Relaxed point defects in Y2AgTe (Cmcm)

Each is one defect in a periodic cell, named by the atoms that it adds and removes. Nearby atoms may have rearranged, and its site needn't be the most stable one. Unless it was free, the lattice is the bulk crystal's, which may come from another functional.

One interstitial H atom (Ag8HTe8Y16), relaxed in r2SCAN+rVV10 with the lattice free:
33
Lattice="0.0004 0.0068 8.7335 8.2797 -0.022 -21.8333 -10.3583 11.8982 0.0063" pbc="T T T"
Te 4.177 4.591 -20.736
Ag 6.242 0.93 -18.537
Y -2 10.344 -18.504
Te 4.181 4.614 -16.377
Y 0.036 7.802 -16.376
Ag 6.247 0.963 -14.189
Y 2.109 4.032 -14.191
Y -2.085 10.296 -14.191
Y 4.164 1.481 -12.017
Y 0.018 7.803 -12.01
Ag -4.109 10.986 -11.945
Y 2.109 3.995 -9.822
Te -2.058 7.237 -9.832
Y 4.162 1.492 -7.613
Te 0.04 4.614 -7.639
Ag -4.108 10.925 -7.649
Te -2.033 7.19 -5.464
Y -6.138 10.306 -5.462
Ag 2.111 0.931 -5.449
H -4.113 9.524 -4.734
Y 0.058 1.49 -3.254
Te 0.039 4.613 -3.276
Y -4.113 7.868 -3.307
Ag -8.221 10.896 -3.256
Ag 2.11 0.924 -1.079
Y -2.03 4.065 -1.088
Y -6.219 10.358 -1.034
Y 0.053 1.497 1.092
Y -4.112 7.795 1.09
Ag -8.278 10.901 1.113
Y -2.028 4.014 3.27
Te -6.193 7.197 3.269
Te -6.165 7.247 7.635

One Ag vacancy (Ag11Te12Y24, net moment 1.1 μB), relaxed in r2SCAN+rVV10:
47
Lattice="4.1565 0 -8.6951 8.313 0 8.6951 -2.0783 -11.8843 8.6951" pbc="T T T"
Y 4.16 -1.506 -5.504
Ag 6.193 -0.967 -3.284
Ag 2.12 -0.965 -3.234
Y 4.165 -7.838 -1.077
Te 4.164 -4.642 -1.086
Y 8.281 -1.507 -1.102
Y 4.155 -1.508 -1.018
Y 2.013 -10.32 1.057
Te 2.073 -7.226 1.084
Te 6.235 -7.217 1.093
Y 2.08 -4.071 1.085
Y 6.224 -4.023 1.095
Ag 10.385 -0.95 1.061
Ag 6.238 -0.946 1.113
Ag 4.128 -10.958 3.186
Y 4.123 -1.515 3.224
Y -0.001 -7.835 3.269
Y 4.147 -7.837 3.252
Y 8.319 -7.806 3.268
Te -0.003 -4.637 3.26
Te 4.154 -4.641 3.266
Te 8.323 -4.621 3.259
Y 8.347 -1.504 3.273
Y 2.078 -10.397 5.439
Y 6.201 -10.379 5.391
Te 2.077 -7.255 5.435
Te 6.225 -7.251 5.429
Te 10.398 -7.244 5.441
Y 6.235 -4.061 5.431
Y 2.071 -4.048 5.426
Y 10.404 -4.04 5.444
Ag 6.233 -0.971 5.433
Ag 4.154 -10.926 7.604
Ag 8.285 -10.914 7.58
Y 4.152 -7.827 7.608
Y 8.305 -7.81 7.6
Te 4.151 -4.628 7.611
Te 8.316 -4.629 7.6
Y 8.346 -1.509 7.642
Ag 0.028 -10.957 7.683
Y 2.144 -10.318 9.815
Y 6.232 -10.348 9.782
Te 6.235 -7.23 9.781
Y 6.249 -4.033 9.773
Ag 4.187 -10.911 11.982
Ag 8.319 -10.929 11.961
Y 6.268 -10.377 14.174
